Relaxed point defects in Li4Co5Ge3O16 (P2)

Each is one defect in a periodic cell, named by the atoms that it adds and removes. Nearby atoms may have rearranged, and its site needn't be the most stable one. Unless it was free, the lattice is the bulk crystal's, which may come from another functional.

One O vacancy (Co20Ge12Li16O63), relaxed in r2SCAN+U:
111
Lattice="11.3111 0 0.0071 0 11.3461 0 5.6467 -17.0192 8.0712" pbc="T T T"
Co 0.002 1.405 0.002
Co 2.831 1.424 0.002
Co 5.579 7.027 0.037
Co 8.566 7.029 0.047
Co 0.016 7.083 0.007
Co 2.815 7.088 0.005
O 4.281 0.167 0.121
O 9.93 0.164 0.125
O 4.283 2.691 0.116
O 9.926 2.691 0.121
O 4.2 5.796 0.135
O 9.945 5.793 0.145
O 4.269 8.387 0.138
O 9.875 8.386 0.146
Li 1.391 -1.414 1.009
Li 1.388 4.314 0.994
Li 7.048 4.307 1.022
Li 7.045 -0.905 1.374
O 2.999 1.442 1.908
O 5.534 1.407 1.911
O 8.631 1.426 1.912
O 11.167 1.42 1.915
O 2.973 7.105 1.927
O 5.506 7.093 1.916
O 8.642 7.104 1.926
O 11.175 7.09 1.936
Ge 4.228 -2.85 2.016
Ge 9.94 -2.852 2.024
Co 4.243 0.003 2.02
Co 9.906 0.001 2.025
Ge 4.264 2.828 2.021
Ge 9.895 2.825 2.023
Co 4.232 5.675 2.012
Co 9.911 5.669 2.026
O 2.947 -1.415 2.135
O 5.483 -1.449 2.138
O 8.626 -1.435 2.139
O 11.164 -1.431 2.148
O 2.956 4.241 2.111
O 5.496 4.229 2.129
O 8.613 4.234 2.132
O 11.151 4.23 2.135
Li 7.06 -4.285 3.023
Li 12.719 -4.27 3.018
Li 12.738 1.339 2.958
Li 7.082 1.432 3.067
O 4.235 -5.817 3.942
O 4.211 -2.697 3.942
O 9.886 -2.698 3.947
O 4.228 -0.147 3.939
O 9.887 -0.15 3.944
O 4.214 2.975 3.935
O 9.884 2.965 3.936
O 12.744 -8.39 4.035
Co 5.659 -7.091 4.046
Co 11.297 -7.094 4.017
Ge 2.849 -7.026 3.998
O 9.886 -5.839 3.95
Co 5.652 -1.425 4.047
Ge 8.474 -7.062 4.054
O 7.08 -5.825 4.15
O 12.734 -5.838 4.147
O 7.085 -2.709 4.146
Ge 8.491 -1.393 4.06
Co 11.312 -1.41 4.057
Ge 14.139 -1.378 4.055
O 7.085 -0.166 4.122
O 7.087 -8.366 4.156
O 12.742 -2.693 4.161
O 12.74 -0.139 4.174
Li 9.875 -9.953 5.078
Li 4.264 -9.944 5.072
Li 4.234 -4.27 5.061
Li 9.88 -4.28 5.063
Ge 12.7 -8.553 5.83
O 5.808 -7.106 5.95
O 13.977 -7.139 5.948
O 11.487 -7.152 5.97
O 8.353 -7.093 5.959
O 5.812 -1.443 5.951
O 8.355 -1.438 5.961
O 11.474 -1.423 5.973
O 14.004 -1.416 5.981
Co 7.065 -11.334 6.069
Co 12.723 -11.327 6.098
Ge 7.049 -8.521 6.096
Co 7.061 -5.667 6.066
Co 12.716 -5.681 6.06
Ge 7.053 -2.84 6.058
Ge 12.712 -2.838 6.063
O 5.794 -9.921 6.164
O 8.327 -9.907 6.165
O 11.471 -9.875 6.199
O 13.953 -9.848 6.213
O 5.786 -4.253 6.17
O 11.446 -4.258 6.164
O 8.319 -4.232 6.17
O 13.971 -4.241 6.166
Li 9.907 -12.741 7.063
Li 15.588 -12.741 7.067
Li 9.907 -7.091 7.074
Li 15.574 -7.091 7.07
O 7.063 -11.18 7.949
O 12.687 -5.508 7.948
O 7.031 -14.327 7.966
O 12.689 -14.326 7.964
O 12.718 -11.125 7.991
O 7.061 -8.63 7.964
O 7.031 -5.501 7.961
Co 11.302 -15.611 8.07
Co 14.135 -15.598 8.073
